Relaxed structures from a DFT study of a free-standing (-101) film of 8 cation layers cut from monoclinic (P21/c) ZrO2; with 3 HF taken up on each face per 35 Å² cell

They can include metastable forms, forms that only their symmetry keeps from distorting, and reference structures, such as a clean host or a free molecule. Many lattices were held, and may come from another functional. Learned potentials proposed many of the starting structures, and made any amorphous part.

A film (6 F, 6 H, 32 O and 16 Zr atoms), relaxed in r2SCAN+rVV10:
60
Lattice="5.2336 0 0 0 6.7597 0 0 0 32.1" pbc="T T F"
H 3.727 4.451 6.99
H 4.629 3.189 7.054
O 3.683 3.472 7.054
F 0.941 2.662 7.248
F 3.846 6.039 7.597
H 4.62 1.394 8.292
F 1.564 4.904 8.315
Zr 2.277 2.883 8.724
O 4.009 1.438 9.047
O 1.514 0.959 9.147
Zr 2.856 6.202 9.31
O 3.528 4.247 9.82
O 0.953 3.134 10.245
Zr 0.279 1.164 10.817
O 1.273 5.907 10.974
O 3.956 6.446 11.099
Zr 4.979 4.422 11.275
O 4.28 2.482 11.858
O 1.682 1.337 12.257
Zr 2.385 6.14 12.799
O 1.343 4.153 12.96
O 3.899 4.66 13.137
Zr 2.849 2.667 13.316
O 3.558 0.708 13.888
O 0.932 6.332 14.213
Zr 0.234 4.383 14.789
O 1.281 2.392 14.957
O 3.964 2.889 15.148
Zr 5.013 0.895 15.312
O 4.321 5.704 15.902
O 1.704 4.572 16.203
Zr 2.396 2.621 16.792
O 1.347 0.628 16.956
O 3.898 1.124 17.147
Zr 2.851 5.893 17.314
O 3.549 3.943 17.89
O 0.941 2.808 18.215
Zr 0.232 0.849 18.787
O 1.282 5.616 18.967
O 3.959 6.123 19.144
Zr 5.002 4.136 19.305
O 4.3 2.18 19.849
O 1.663 1.034 20.245
Zr 2.362 5.854 20.829
O 1.339 3.83 21.004
O 3.89 4.369 21.13
Zr 2.896 2.352 21.286
O 3.568 0.381 21.86
O 0.91 6.029 22.281
Zr 0.241 4.074 22.793
O 4.132 2.557 22.956
O 1.393 2.079 23.056
Zr 4.894 0.633 23.379
H 2.004 2.123 23.811
F 4.185 5.372 23.793
F 1.24 4.239 24.501
F 3.56 0.855 24.856
O 1.07 0.045 25.047
H 2.015 0.329 25.048
H 1.115 5.825 25.11

A film (6 F, 6 H, 32 O and 16 Zr atoms), relaxed in r2SCAN+rVV10:
60
Lattice="5.2336 0 0 0 6.7597 0 0 0 32" pbc="T T F"
F 1.344 2.615 7.009
H 4.949 3.019 7.096
O 4.064 3.436 7.197
H 4.241 4.399 7.226
F 4.315 6.005 7.876
H 0.681 0.524 8.092
F 1.839 4.903 8.109
Zr 2.443 2.846 8.655
O 1.306 0.783 8.791
O 3.731 1.393 9.327
Zr 2.925 6.19 9.325
O 3.531 4.229 9.871
O 0.935 3.062 10.051
Zr 0.208 1.159 10.718
O 1.322 5.909 10.849
O 4.033 6.361 11.144
Zr 5.059 4.384 11.231
O 4.429 2.447 11.919
O 1.782 1.331 12.063
Zr 2.416 6.131 12.718
O 1.371 4.151 12.855
O 3.906 4.621 13.087
Zr 2.851 2.643 13.239
O 3.494 0.684 13.884
O 0.879 6.338 14.058
Zr 0.231 4.377 14.695
O 1.289 2.39 14.846
O 3.983 2.873 15.082
Zr 5.028 0.888 15.229
O 4.381 5.689 15.861
O 1.757 4.58 16.06
Zr 2.413 2.62 16.69
O 1.359 0.628 16.847
O 3.901 1.117 17.066
Zr 2.859 5.89 17.222
O 3.525 3.936 17.826
O 0.921 2.817 18.079
Zr 0.239 0.851 18.683
O 1.292 5.619 18.857
O 3.975 6.121 19.053
Zr 5.013 4.138 19.205
O 4.334 2.179 19.77
O 1.695 1.043 20.118
Zr 2.374 5.86 20.723
O 1.35 3.835 20.894
O 3.896 4.371 21.034
Zr 2.907 2.356 21.186
O 3.566 0.385 21.772
O 0.907 6.039 22.159
Zr 0.248 4.08 22.681
O 1.401 2.084 22.946
O 4.142 2.562 22.859
Zr 4.905 0.638 23.279
H 2.01 2.136 23.702
F 4.208 5.376 23.7
F 1.284 4.254 24.365
F 3.583 0.861 24.767
O 1.095 0.05 24.936
H 2.038 0.342 24.944
H 1.148 5.831 24.991

A film (6 F, 6 H, 32 O and 16 Zr atoms), relaxed in r2SCAN+rVV10:
60
Lattice="5.2336 0 0 0 6.7597 0 0 0 31.9" pbc="T T F"
F 1.343 2.614 7.006
H 4.946 3.012 7.101
O 4.063 3.434 7.207
H 4.247 4.395 7.243
F 4.33 5.995 7.908
H 0.671 0.518 8.097
F 1.843 4.903 8.101
Zr 2.433 2.844 8.657
O 1.3 0.783 8.79
O 3.722 1.39 9.328
Zr 2.913 6.188 9.33
O 3.511 4.223 9.883
O 0.917 3.062 10.044
Zr 0.197 1.157 10.717
O 1.308 5.908 10.845
O 4.022 6.36 11.148
Zr 5.049 4.382 11.23
O 4.428 2.441 11.93
O 1.783 1.331 12.049
Zr 2.405 6.13 12.717
O 1.362 4.152 12.847
O 3.894 4.618 13.089
Zr 2.835 2.642 13.236
O 3.462 0.678 13.902
O 0.844 6.343 14.033
Zr 0.216 4.378 14.688
O 1.271 2.396 14.829
O 3.97 2.871 15.084
Zr 5.021 0.888 15.225
O 4.397 5.682 15.886
O 1.779 4.591 16.015
Zr 2.404 2.625 16.675
O 1.353 0.642 16.816
O 3.887 1.117 17.072
Zr 2.832 5.895 17.212
O 3.461 3.93 17.866
O 0.845 2.835 17.999
Zr 0.218 0.872 18.665
O 1.277 5.655 18.812
O 3.978 6.12 19.054
Zr 5.021 4.143 19.184
O 4.399 2.182 19.851
O 1.809 1.072 19.972
Zr 2.431 5.891 20.67
O 1.404 3.914 20.753
O 3.923 4.364 21.056
Zr 2.813 2.356 21.184
O 3.535 0.451 21.854
O 0.895 6.049 22.02
O 1.104 2.123 22.573
Zr 0.296 4.085 22.572
O 3.916 2.73 23.111
Zr 5.049 0.669 23.244
H 3.287 2.993 23.806
F 4.455 5.371 23.798
F 1.704 4.276 24.003
O 1.444 0.08 24.695
H 1.626 5.878 24.662
H 2.328 0.5 24.799
F 3.958 0.899 24.894
